Relaxed surfaces of Zr3GeO (Cmcm)

Miller indices refer to the conventional cell with roughly a = 3.5 Å, b = 11.1 Å, c = 8.6 Å. A slab's termination, or an adsorbate's site, needn't be the most stable one. Unless it was free, the lattice is the bulk crystal's, which may come from another functional.

A (130) slab (8 Ge, 8 O and 24 Zr atoms), relaxed in r2SCAN:
40
Lattice="7.6773 0 0 0 8.5525 0 0 0 23.8918" pbc="T T F"
Ge 2.047 6.414 7.375
Zr 7.432 4.798 7.926
Zr 4.715 6.414 7.906
Zr 7.432 8.031 7.926
O 5.13 0.006 8.114
O 5.13 4.271 8.114
Ge 0.655 2.138 8.245
Zr 2.898 0.463 8.462
Zr 2.898 3.813 8.462
Zr 5.597 2.138 8.607
Ge 7.218 6.414 10.041
Zr 2.289 6.414 10.212
Zr 5.043 4.726 10.481
Zr 5.043 8.103 10.481
O 2.737 0.017 10.686
O 2.737 4.259 10.686
Zr 0.473 0.497 10.82
Zr 0.473 3.779 10.82
Zr 3.266 2.138 11.173
Ge 5.988 2.138 11.26
Ge 4.771 6.414 12.631
Zr 7.494 6.414 12.719
Zr 2.609 4.773 13.072
Zr 2.609 8.055 13.072
O 0.345 4.293 13.206
O 0.345 8.536 13.206
Zr 5.716 0.45 13.411
Zr 5.716 3.827 13.411
Zr 0.793 2.138 13.68
Ge 3.542 2.138 13.85
Zr 5.162 6.414 15.285
Zr 0.184 4.74 15.43
Zr 0.184 8.089 15.43
Ge 2.427 6.414 15.647
O 5.629 4.282 15.777
O 5.629 8.547 15.777
Zr 3.327 0.521 15.966
Zr 6.044 2.138 15.986
Zr 3.327 3.755 15.966
Ge 1.035 2.138 16.517

A (130) slab with CO added as an adsorbate (1 C, 8 Ge, 9 O and 24 Zr atoms), relaxed in r2SCAN with the first 20 atoms held:
42
Lattice="7.6773 0 0 0 8.5525 0 0 0 23.8918" pbc="T T F"
Ge 2.047 6.414 6.125
Zr 7.432 4.798 6.676
Zr 4.715 6.414 6.656
Zr 7.432 8.031 6.676
O 5.13 0.006 6.864
O 5.13 4.271 6.864
Ge 0.655 2.138 6.995
Zr 2.898 0.463 7.212
Zr 2.898 3.813 7.212
Zr 5.597 2.138 7.357
Ge 7.218 6.414 8.791
Zr 2.289 6.414 8.962
Zr 5.043 4.726 9.231
Zr 5.043 8.103 9.231
O 2.737 0.017 9.436
O 2.737 4.259 9.436
Zr 0.473 0.497 9.569
Zr 0.473 3.779 9.569
Zr 3.266 2.138 9.923
Ge 5.988 2.138 10.01
Ge 4.764 6.42 11.369
Zr 7.487 6.414 11.47
Zr 2.593 4.785 11.788
Zr 2.59 8.044 11.792
O 0.31 4.288 11.981
O 0.31 8.536 11.969
Zr 5.676 0.476 12.182
Zr 5.675 3.81 12.17
Zr 0.753 2.135 12.415
Ge 3.481 2.143 12.617
Zr 5.143 6.408 13.997
Zr 0.184 4.708 14.205
Zr 0.173 8.124 14.195
Ge 2.376 6.404 14.327
O 5.636 4.308 14.442
O 5.656 8.492 14.472
Zr 3.296 0.516 14.818
Zr 3.324 3.797 14.806
Zr 5.941 2.146 14.864
Ge 0.909 2.121 15.238
C 3.969 1.994 16.088
O 4.461 3.049 16.636

A (130) slab with CO added as an adsorbate (1 C, 8 Ge, 9 O and 24 Zr atoms), relaxed in r2SCAN with the first 20 atoms held:
42
Lattice="7.6773 0 0 0 8.5525 0 0 0 23.8918" pbc="T T F"
Ge 2.047 6.414 6.125
Zr 7.432 4.798 6.676
Zr 4.715 6.414 6.656
Zr 7.432 8.031 6.676
O 5.13 0.006 6.864
O 5.13 4.271 6.864
Ge 0.655 2.138 6.995
Zr 2.898 0.463 7.212
Zr 2.898 3.813 7.212
Zr 5.597 2.138 7.357
Ge 7.218 6.414 8.791
Zr 2.289 6.414 8.962
Zr 5.043 4.726 9.231
Zr 5.043 8.103 9.231
O 2.737 0.017 9.436
O 2.737 4.259 9.436
Zr 0.473 0.497 9.569
Zr 0.473 3.779 9.569
Zr 3.266 2.138 9.923
Ge 5.988 2.138 10.01
Ge 4.741 6.42 11.373
Zr 7.462 6.421 11.47
Zr 2.583 4.769 11.808
Zr 2.563 8.05 11.797
O 0.298 8.542 11.94
O 0.302 4.295 11.964
Zr 5.663 0.462 12.168
Zr 5.656 3.817 12.175
Zr 0.739 2.135 12.37
Ge 3.478 2.12 12.633
Zr 5.087 6.439 14.022
Zr 0.146 4.735 14.168
Zr 0.118 8.147 14.162
Ge 2.345 6.423 14.333
O 5.594 4.348 14.475
O 5.626 8.51 14.49
Zr 5.911 2.183 14.83
Zr 3.308 3.786 14.758
Zr 3.227 0.515 14.88
Ge 0.93 2.2 15.182
C 4.35 1.979 16.258
O 3.653 1.173 16.924
